Relaxed surfaces of Hf5NbN6 (C2/m)

Miller indices refer to the conventional cell with roughly a = 5.6 Å, b = 9.6 Å, c = 5.5 Å, beta = 109.4°. A slab's termination, or an adsorbate's site, needn't be the most stable one. Unless it was free, the lattice is the bulk crystal's, which may come from another functional.

A (131) slab (25 Hf, 30 N and 5 Nb atoms), relaxed in r2SCAN:
60
Lattice="7.1313 0 0 2.8059 8.5517 0 0 0 24.1681" pbc="T T F"
N 4.987 0.73 7.39
N 7.825 2.16 7.542
N 3.523 3.538 7.512
N 6.435 4.986 7.509
N 9.176 6.448 7.516
N 4.937 7.909 7.472
Hf 2.86 1.414 7.685
Hf 5.655 2.878 7.678
Hf 1.443 4.322 7.657
Hf 7.044 7.144 7.689
Hf 9.915 8.533 7.683
Nb 4.251 5.76 7.796
Nb 4.984 0.749 9.779
N 2.777 1.452 9.823
Hf 7.778 2.141 9.847
N 5.692 2.919 9.812
Hf 3.557 3.575 9.834
N 8.53 4.286 9.756
Hf 6.36 5.008 9.83
Hf 2.123 6.43 9.841
N 7.104 7.097 9.847
Hf 4.971 7.817 9.79
N 2.844 8.541 9.826
N 4.234 5.705 9.967
Hf 5.734 2.842 12.036
Hf 0 0 12.084
N 4.976 0.707 12.114
Hf 2.834 1.431 12.078
N 0.714 2.089 12.091
N 3.606 3.529 12.086
Nb 1.403 4.276 12.084
N 6.331 5.022 12.082
Hf 4.204 5.71 12.132
N 9.224 6.463 12.078
Hf 7.103 7.121 12.09
N 4.961 7.845 12.054
N 5.703 2.847 14.201
N 7.093 0.01 14.342
N 2.834 1.454 14.321
Hf 7.814 2.122 14.327
Hf 3.577 3.544 14.338
Hf 6.38 4.977 14.334
Hf 2.159 6.411 14.321
N 7.16 7.1 14.346
Hf 4.966 0.735 14.378
N 1.407 4.266 14.412
N 4.245 5.633 14.356
Nb 4.954 7.803 14.389
Nb 5.686 2.792 16.372
Hf 0.022 0.019 16.485
Hf 2.893 1.407 16.479
Hf 8.494 4.23 16.511
Hf 4.282 5.674 16.49
Hf 7.077 7.138 16.483
N 2.112 6.392 16.626
N 5.001 0.642 16.696
N 0.761 2.104 16.652
N 3.502 3.566 16.659
N 6.414 5.014 16.656
N 4.951 7.821 16.778

A (10-1) slab (25 Hf, 30 N and 5 Nb atoms), relaxed in r2SCAN:
60
Lattice="6.3925 0 0 0 9.5765 0 0 0 24.1032" pbc="T T F"
N 3.216 0 7.366
N 0.008 0 7.483
N 0.05 3.145 7.478
N 3.18 3.172 7.495
N 0.05 6.431 7.478
N 3.18 6.404 7.495
Hf 1.594 4.788 7.624
Hf 1.627 1.578 7.67
Hf 4.79 1.601 7.665
Hf 1.627 7.999 7.67
Hf 4.79 7.975 7.665
Nb 4.855 4.788 7.77
N 1.643 4.788 9.733
Hf 0 0 9.785
Nb 3.203 0 9.757
N 1.564 1.647 9.81
N 4.839 1.633 9.808
Hf 3.211 3.188 9.796
Hf 6.381 3.262 9.795
Hf 6.381 6.314 9.795
Hf 3.211 6.388 9.796
N 1.564 7.93 9.81
N 4.839 7.944 9.808
N 4.753 4.788 9.92
N 0.005 0 12.035
N 3.166 0 12.068
Hf 1.586 1.596 12.052
Hf 4.782 1.552 12.052
N 3.216 3.137 12.051
N 6.347 3.137 12.052
Nb 1.586 4.788 12.052
Hf 4.782 4.788 12.052
N 3.216 6.439 12.051
N 6.347 6.439 12.052
Hf 1.586 7.981 12.052
Hf 4.782 8.024 12.052
N 4.811 4.788 14.183
Hf 3.171 0 14.318
Nb 6.36 0 14.346
N 1.607 1.647 14.293
N 4.725 1.633 14.295
Hf 6.352 3.188 14.307
Hf 3.183 3.262 14.308
Hf 3.183 6.314 14.308
Hf 6.352 6.388 14.307
N 1.607 7.93 14.293
N 4.725 7.944 14.295
N 1.528 4.788 14.37
Nb 4.709 4.788 16.333
Hf 1.544 1.578 16.434
Hf 4.774 1.601 16.438
Hf 1.544 7.999 16.434
Hf 4.774 7.975 16.438
Hf 1.577 4.788 16.48
N 3.163 0 16.62
N 3.121 3.145 16.625
N 6.383 3.172 16.609
N 3.121 6.431 16.625
N 6.383 6.404 16.609
N 6.347 0 16.737
